Relaxed point defects in PdGeO4Rb2 (P-1)

Each is one defect in a periodic cell, named by the atoms that it adds and removes. Nearby atoms may have rearranged, and its site needn't be the most stable one. Unless it was free, the lattice is the bulk crystal's, which may come from another functional.

Pd in place of one Rb atom (Ge8O32Pd9Rb15, charge +1), loosely relaxed in r2SCAN:
64
Lattice="-0.0114 10.8576 0.1311 10.8946 -0.0116 0.2326 5.5655 5.4897 -9.1047" pbc="T T T"
Pd 5.693 8.223 -9.049
Pd 5.631 13.63 -8.955
Rb 8.243 5.453 -8.876
Pd 10.892 8.188 -8.936
Rb 8.393 11.024 -8.853
Pd 10.923 13.633 -8.858
O 5.037 9.716 -7.899
O 5.085 15.219 -7.794
O 11.595 6.768 -7.734
O 11.426 12.13 -7.598
O 6.377 7.181 -7.373
O 6.169 12.467 -7.365
O 10.191 9.265 -7.281
O 10.322 14.877 -7.35
Rb 13.783 8.162 -6.899
Ge 5.62 5.605 -6.771
Ge 5.704 10.869 -6.753
Ge 10.887 5.513 -6.712
Pd 8.283 8.216 -6.684
Ge 10.982 10.763 -6.557
Rb 13.76 13.542 -6.525
Rb 8.338 13.52 -6.262
O 7.252 10.091 -6.099
O 4.106 6.104 -5.999
O 9.372 6.312 -6.017
O 12.584 10.317 -5.943
O 6.881 4.881 -5.77
O 12.222 4.948 -5.677
O 4.434 11.305 -5.597
O 9.807 11.353 -5.39
Rb 5.431 8.229 -4.559
Pd 8.209 5.592 -4.452
Rb 10.998 8.112 -4.452
Rb 5.392 2.803 -4.347
Pd 13.666 5.505 -4.337
Pd 8.235 10.731 -4.348
Pd 13.683 10.829 -4.284
Rb 11.123 2.646 -4.207
O 4.119 6.089 -3.173
O 6.612 10.324 -3.187
O 12.066 10.397 -3.19
O 6.946 4.987 -2.982
O 9.631 6.047 -3.006
O 12.42 4.911 -2.904
O 3.81 11.368 -2.872
O 9.264 11.241 -2.669
Rb 8.162 8.216 -2.258
Rb 8.17 2.749 -2.18
Rb 2.641 8.258 -2.178
Ge 5.457 5.532 -2.149
Ge 5.346 10.91 -2.094
Rb 2.697 2.759 -1.988
Ge 10.96 5.397 -2.015
Ge 10.852 10.78 -1.963
O 5.913 1.539 -1.397
O 10.45 3.824 -1.311
O 5.983 6.975 -1.257
O 4.849 4.192 -1.152
O 10.487 9.198 -1.234
O 11.457 1.167 -0.983
O 4.837 9.583 -1.037
O 11.486 6.597 -0.823
Rb 8.174 5.504 0.053
Rb 8.095 10.741 0.143

Pd in place of one Ge atom (Ge7O32Pd9Rb16, charge -2), relaxed in r2SCAN:
64
Lattice="-0.0114 10.8576 0.1311 10.8946 -0.0116 0.2326 5.5655 5.4897 -9.1047" pbc="T T T"
Rb 14.017 5.792 -8.875
Pd 5.82 13.458 -8.78
Pd 16.252 8.328 -8.587
O 10.576 9.606 -7.699
O 10.237 15.123 -7.659
O 11.781 6.894 -7.573
O 6.526 12.006 -7.623
O 15.555 9.83 -7.485
O 11.434 12.441 -7.437
O 5.611 7.507 -7.022
Rb 8.293 8.107 -7.045
O 5.623 14.36 -7.007
Rb 13.86 13.649 -6.861
Pd 5.622 5.496 -6.784
Ge 11.012 5.5 -6.752
Ge 5.588 10.879 -6.627
Ge 11.011 10.93 -6.603
O 7.624 5.499 -6.463
O 14.511 5.451 -6.265
Rb 8.246 13.676 -6.305
Rb 13.838 8.107 -6.187
O 12.138 4.522 -5.802
O 6.906 10.095 -5.707
O 12.454 10.446 -5.682
O 4.273 11.632 -5.678
O 9.953 6.357 -5.62
O 9.605 11.313 -5.593
Pd 8.371 5.699 -4.622
Rb 5.157 3.038 -4.534
Pd 13.514 5.22 -4.543
Rb 5.778 7.891 -4.392
Pd 2.82 11.051 -4.396
Pd 8.172 10.742 -4.266
Rb 10.728 8.459 -4.154
Rb 11.088 13.351 -4.163
O 6.759 5.087 -3.47
O 3.976 5.86 -3.269
O 12.21 4.808 -2.992
O 6.768 10.148 -2.985
O 4.063 11.633 -2.918
O 9.364 6.004 -2.818
O 12.283 10.524 -2.772
O 9.408 11.299 -2.681
Rb 2.643 8.099 -2.486
Rb 8.078 2.857 -2.433
Ge 5.432 5.424 -2.347
Ge 5.421 10.857 -2.074
Rb 2.574 2.771 -1.963
Ge 10.839 5.392 -2.025
Rb 8.203 8.2 -1.717
Ge 10.87 10.877 -1.741
O 5.091 3.892 -1.492
O 4.695 9.42 -1.315
O 6.191 1.256 -1.213
O 10.272 3.916 -1.201
O 5.857 6.765 -1.25
O 11.497 6.754 -1.098
O 11.326 1.319 -0.759
O 10.49 9.4 -0.826
Rb 2.986 5.601 -0.048
Pd 5.598 2.663 0.081
Rb 7.91 5.23 0.144
Rb 2.452 10.542 0.132
Pd 5.296 8.194 0.157

Pd in place of one Ge atom (Ge7O32Pd9Rb16, charge -1, atomic moments summing to 1 μB), loosely relaxed in r2SCAN:
64
Lattice="-0.0114 10.8576 0.1311 10.8946 -0.0116 0.2326 5.5655 5.4897 -9.1047" pbc="T T T"
Rb 13.951 5.748 -8.911
Pd 5.795 13.491 -8.766
Pd 16.275 8.323 -8.604
O 10.563 9.602 -7.687
O 10.258 15.114 -7.663
O 11.765 6.906 -7.565
O 6.497 12.049 -7.601
O 15.585 9.818 -7.495
O 11.441 12.436 -7.443
O 5.607 7.491 -7.036
Rb 8.298 8.099 -7.041
O 5.651 14.424 -6.993
Pd 5.604 5.542 -6.789
Ge 11.016 5.496 -6.758
Rb 13.863 13.609 -6.831
Ge 5.596 10.879 -6.623
Ge 11.014 10.93 -6.602
O 7.563 5.475 -6.451
O 14.553 5.393 -6.261
Rb 8.273 13.667 -6.316
Rb 13.832 8.107 -6.212
O 12.165 4.546 -5.804
O 6.93 10.103 -5.724
O 12.463 10.438 -5.691
O 4.273 11.599 -5.667
O 9.918 6.324 -5.638
O 9.618 11.323 -5.582
Pd 8.348 5.672 -4.622
Rb 5.195 2.973 -4.502
Pd 13.529 5.246 -4.541
Rb 5.76 7.949 -4.353
Pd 2.811 11.033 -4.39
Pd 8.181 10.756 -4.264
Rb 10.732 8.456 -4.193
Rb 11.092 13.363 -4.161
O 6.746 5.073 -3.482
O 3.989 5.887 -3.294
O 12.237 4.877 -2.996
O 6.775 10.169 -2.985
O 4.037 11.614 -2.902
O 9.354 5.955 -2.837
O 12.267 10.509 -2.774
O 9.403 11.313 -2.669
Rb 2.62 8.089 -2.463
Rb 8.088 2.867 -2.409
Ge 5.426 5.427 -2.352
Ge 5.417 10.858 -2.074
Rb 2.566 2.787 -1.978
Ge 10.844 5.402 -2.026
Rb 8.215 8.189 -1.748
Ge 10.864 10.878 -1.738
O 5.072 3.902 -1.494
O 5.866 6.765 -1.26
O 4.712 9.403 -1.326
O 6.17 1.271 -1.22
O 10.341 3.894 -1.212
O 11.445 6.768 -1.068
O 10.466 9.416 -0.806
O 11.341 1.305 -0.739
Rb 2.974 5.611 -0.018
Pd 5.583 2.674 0.081
Pd 5.309 8.185 0.148
Rb 2.496 10.541 0.099
Rb 7.908 5.238 0.153

Ge in place of one Rb atom (Ge9O32Pd8Rb15, charge +1), loosely relaxed in r2SCAN:
64
Lattice="-0.0114 10.8576 0.1311 10.8946 -0.0116 0.2326 5.5655 5.4897 -9.1047" pbc="T T T"
Pd 11.124 8.163 -8.856
Pd 10.958 13.655 -8.885
Rb 13.875 5.529 -8.806
O 4.901 9.739 -7.958
O 5.093 15.035 -7.72
O 10.45 15.227 -7.739
O 5.836 7.065 -7.557
O 10.491 9.639 -7.642
O 6.206 12.494 -7.446
O 11.658 7.078 -7.258
O 11.385 12.519 -7.264
Ge 5.657 10.925 -6.947
Ge 5.645 5.484 -6.76
Rb 8.361 7.898 -6.78
Ge 11.156 5.472 -6.662
Ge 11.111 10.899 -6.576
Rb 13.911 13.358 -6.595
Rb 8.567 13.636 -6.464
Rb 14.09 8 -6.266
O 7.264 5.076 -6.146
O 12.656 4.775 -5.997
O 6.928 10.158 -5.863
O 12.684 10.436 -5.867
O 4.469 5.643 -5.478
O 9.882 5.889 -5.518
O 4.577 11.065 -5.451
O 9.788 11.283 -5.455
Ge 5.524 9.597 -4.57
Rb 5.395 2.891 -4.545
Pd 8.266 5.493 -4.418
Pd 2.759 10.937 -4.398
Pd 13.651 5.282 -4.297
Rb 10.872 8.155 -4.346
Pd 8.238 10.851 -4.338
Rb 11.068 13.486 -4.162
O 11.99 4.95 -3.263
O 6.678 5.031 -3.298
O 6.424 10.711 -3.33
O 12.087 10.362 -3.091
O 3.711 5.624 -2.77
O 9.281 6.072 -2.745
O 9.265 11.387 -2.737
O 3.791 11.517 -2.704
Rb 2.745 8.119 -2.482
Rb 7.943 2.806 -2.243
Ge 5.363 5.36 -2.178
Rb 7.747 8.23 -2.2
Ge 10.797 5.443 -2.065
Rb 2.58 2.992 -2.025
Ge 10.771 10.789 -1.978
Ge 5.265 10.937 -1.899
O 5.185 3.744 -1.416
O 10.302 3.865 -1.384
O 4.985 9.275 -1.403
O 10.283 9.241 -1.25
O 11.38 1.229 -1.071
O 6.117 1.16 -0.962
O 5.816 6.598 -0.993
O 11.546 6.634 -0.973
Pd 0.063 8.124 0.045
Rb 7.991 5.258 0.067
Rb 2.986 5.658 0.123
Rb 2.495 10.631 0.115
Pd 10.772 2.702 0.164

Ge in place of one Rb atom (Ge9O32Pd8Rb15, charge +2, atomic moments summing to 0.9 μB), loosely relaxed in r2SCAN:
64
Lattice="-0.0114 10.8576 0.1311 10.8946 -0.0116 0.2326 5.5655 5.4897 -9.1047" pbc="T T T"
Pd 11.102 8.189 -8.885
Pd 10.975 13.652 -8.873
Rb 13.89 5.514 -8.848
O 15.808 9.746 -7.776
O 10.482 9.705 -7.722
O 5.104 15.053 -7.725
O 10.462 15.21 -7.705
O 5.703 7.104 -7.473
O 6.166 12.5 -7.437
O 11.438 7.15 -7.216
O 11.395 12.535 -7.245
Ge 5.653 10.914 -6.949
Ge 5.646 5.482 -6.752
Rb 8.361 7.9 -6.798
Ge 11.143 5.484 -6.657
Ge 11.104 10.904 -6.586
Rb 13.921 13.403 -6.563
Rb 8.548 13.617 -6.45
Rb 14.022 8.001 -6.31
O 7.296 5.136 -6.172
O 12.722 4.92 -6.052
O 6.936 10.158 -5.869
O 12.671 10.422 -5.876
O 4.565 11.016 -5.458
O 4.505 5.574 -5.407
O 9.925 5.785 -5.392
O 9.795 11.265 -5.445
Ge 5.539 9.575 -4.575
Rb 5.43 2.777 -4.493
Pd 8.249 5.484 -4.415
Pd 2.756 10.923 -4.404
Pd 13.669 5.303 -4.301
Rb 10.83 8.189 -4.316
Pd 8.236 10.864 -4.332
Rb 11.1 13.467 -4.177
O 6.599 5.097 -3.428
O 11.949 5.092 -3.393
O 6.422 10.712 -3.335
O 12.074 10.387 -3.097
O 3.687 5.588 -2.754
O 9.215 5.937 -2.682
O 9.265 11.402 -2.722
O 3.793 11.494 -2.703
Rb 2.751 8.135 -2.489
Rb 8.017 2.862 -2.197
Ge 5.358 5.373 -2.188
Rb 7.757 8.22 -2.203
Ge 10.811 5.433 -2.069
Rb 2.585 2.962 -2.019
Ge 10.77 10.788 -1.966
Ge 5.275 10.93 -1.899
O 5.3 3.727 -1.486
O 10.547 3.78 -1.459
O 5.011 9.268 -1.392
O 10.285 9.221 -1.271
O 6.111 1.162 -0.952
O 11.391 1.156 -0.981
O 5.816 6.594 -1.001
O 11.523 6.643 -0.99
Pd 0.042 8.123 0.041
Rb 7.975 5.313 0.132
Rb 2.943 5.695 0.121
Rb 2.53 10.573 0.108
Pd 10.8 2.68 0.183
